Relaxed surfaces of CdCuAlS3 (C2221)

Miller indices refer to the conventional cell with roughly a = 16.3 Å, b = 5.5 Å, c = 5.5 Å. A slab's termination, or an adsorbate's site, needn't be the most stable one. Unless it was free, the lattice is the bulk crystal's, which may come from another functional.

A (110) slab (4 Al, 4 Cd, 4 Cu and 12 S atoms), relaxed in r2SCAN+rVV10:
24
Lattice="5.421 0 0 0 8.6855 0 0 0 25.4912" pbc="T T F"
S 0.99 4.903 7.908
Cu 2.606 6.237 8.264
S 4.178 7.519 8.944
Cd 2.46 3.376 9.206
S 1.534 1.111 9.534
Al 0.026 5.821 9.74
Al 2.777 8.239 10.584
S 4.222 4.174 10.735
Cd 0.09 2.049 11.355
S 1.405 6.589 11.409
S 4.054 0.265 12.31
Cu 2.758 4.953 12.348
Cu 0.047 7.313 13.144
S 1.343 3.315 13.181
Cd 2.8 1.531 14.137
S 4.115 5.676 14.083
S 1.512 8.091 14.756
Al 0.066 4.027 14.907
Al 2.737 6.444 15.751
S 4.245 2.469 15.957
Cd 5.171 0.204 16.286
S 1.468 4.746 16.547
Cu 5.316 6.029 17.227
S 3.7 7.363 17.584

A (100) slab (4 Al, 4 Cd, 4 Cu and 12 S atoms), relaxed in r2SCAN+rVV10:
24
Lattice="5.421 0 0 0 5.4373 0 0 0 30.764" pbc="T T F"
Cd 2.711 0 8.341
S 1.017 1.547 8.679
S 4.404 3.89 8.679
Cu 2.711 2.719 9.868
Al 0 0 10
S 4.028 1.318 11.248
S 1.393 4.12 11.248
Al 2.711 0 12.542
Cu 0 2.719 12.472
S 1.388 1.37 13.757
S 4.033 4.068 13.757
Cd 0 0 15.339
Cd 2.711 2.719 15.425
S 4.098 1.349 17.007
S 1.323 4.088 17.007
Al 0 2.719 18.222
Cu 2.711 0 18.292
S 1.317 1.401 19.516
S 4.104 4.036 19.516
Al 2.711 2.719 20.764
Cu 0 0 20.896
S 3.728 1.172 22.085
S 1.693 4.266 22.085
Cd 0 2.719 22.423

A (110) slab (6 Al, 6 Cd, 6 Cu and 18 S atoms), relaxed in r2SCAN+rVV10 with the first 16 atoms held:
36
Lattice="5.421 0 0 0 8.6855 0 0 0 30.6553" pbc="T T F"
S 4.015 0.247 12.244
Cu 2.711 4.945 12.354
Cu 0 7.321 13.137
S 1.305 3.333 13.247
Cd 2.711 1.419 14.054
S 4.066 5.696 14.07
S 1.406 8.085 14.813
Al 0 4.082 14.932
Al 2.711 6.481 15.723
S 4.116 2.478 15.842
Cd 0 0.459 16.601
S 1.355 4.867 16.585
S 4.015 7.23 17.408
Cu 2.711 3.243 17.518
Cu 0 5.619 18.301
S 1.305 1.631 18.411
S 0.925 4.881 7.905
Cu 2.55 6.209 8.235
S 4.118 7.499 8.907
Cd 2.414 3.365 9.196
S 1.462 1.115 9.54
Al 5.392 5.815 9.735
Al 2.715 8.225 10.543
S 4.163 4.174 10.736
Cd 0.062 2.086 11.393
S 1.354 6.583 11.402
S 4.064 3.981 19.253
Cd 2.772 8.478 19.262
S 1.452 6.39 19.919
Al 0.004 2.339 20.112
Al 2.681 4.749 20.92
S 4.173 0.762 21.115
Cd 5.125 7.199 21.459
S 1.407 3.064 21.748
Cu 5.26 4.354 22.42
S 3.635 5.682 22.75
